Relaxed structures: Fm-3m Co2FeAl(110) on P-4m2 Ga2AsP(100) [zincblende (110)]

1 cell of Co2FeAl(110) on 1 of Ga2AsP(100), with [1-10] along [010]; the film is strained by −1.5% and −2.0% in the plane and +1.9% along its normal. The learned potential PET-MAD placed the film on the substrate, for up to three pairs of terminations. DFT then relaxed up to 6 Å on each side of the interface, with the rest of the substrate held and the rest of the film rigid, and the same atoms of each slab alone.

The strained slab of Fm-3m Co2FeAl(110) alone (6 Al, 12 Co and 6 Fe atoms), relaxed in r2SCAN+rVV10:
24
Lattice="3.9122 0 0 0 5.5611 0 0 0 24" pbc="T T F"
Al 3.454 5.389 6.896
Co 1.498 1.223 6.98
Fe 3.454 2.608 7.049
Co 1.498 3.993 6.98
Co 3.454 1.21 8.976
Al 1.498 2.608 9.008
Co 3.454 4.006 8.976
Fe 1.498 5.389 8.967
Co 1.498 1.215 10.999
Fe 3.455 2.608 11.005
Co 1.499 4.001 10.999
Al 3.455 5.388 11.008
Co 3.455 1.217 13.017
Al 1.499 2.608 13.017
Co 3.455 3.998 13.017
Fe 1.499 5.388 13.017
Co 1.499 1.217 15.049
Fe 3.455 2.608 15.049
Co 1.499 3.998 15.049
Al 3.455 5.388 15.049
Co 3.455 1.217 17.082
Al 1.499 2.608 17.082
Co 3.455 3.998 17.082
Fe 1.499 5.388 17.082

The interface (6 Al, 6 As, 12 Co, 6 Fe, 12 Ga and 6 P atoms), relaxed in r2SCAN+rVV10:
48
Lattice="3.9122 0 0 0 5.5611 0 0 0 48" pbc="T T F"
P 1.956 2.947 7.038
Ga 3.911 1.808 7.579
Ga 1.962 4.116 9.106
As 0.005 5.553 9.15
Ga 0.002 1.444 11.12
P 1.958 2.796 11.107
As 0 0 13.068
Ga 1.956 4.122 13.068
Ga 0 1.439 15.024
P 1.956 2.781 15.024
As 0 0 16.98
Ga 1.956 4.122 16.98
Ga 0 1.439 18.936
P 1.956 2.781 18.936
As 0 0 20.892
Ga 1.956 4.122 20.892
Ga 0 1.439 22.848
P 1.956 2.781 22.848
Ga 1.945 4.129 24.796
As 3.902 5.557 24.808
Ga 3.893 1.453 26.746
P 1.937 2.78 26.739
As 3.874 5.556 28.727
Ga 1.908 3.805 28.851
Co 1.901 0.074 30.674
Al 3.857 1.558 30.702
Fe 3.857 4.152 30.791
Co 1.902 2.864 30.938
Co 3.855 0.08 32.736
Fe 1.898 1.428 32.775
Co 3.855 2.849 32.804
Al 1.899 4.278 32.799
Co 1.892 0.057 34.811
Al 3.848 1.446 34.793
Co 1.892 2.839 34.794
Fe 3.848 4.234 34.792
Co 3.842 0.059 36.808
Fe 1.886 1.449 36.808
Co 3.842 2.84 36.808
Al 1.886 4.23 36.808
Co 1.886 0.059 38.841
Al 3.842 1.449 38.841
Co 1.886 2.84 38.841
Fe 3.842 4.23 38.841
Co 3.842 0.059 40.874
Fe 1.886 1.449 40.874
Co 3.842 2.84 40.874
Al 1.886 4.23 40.874
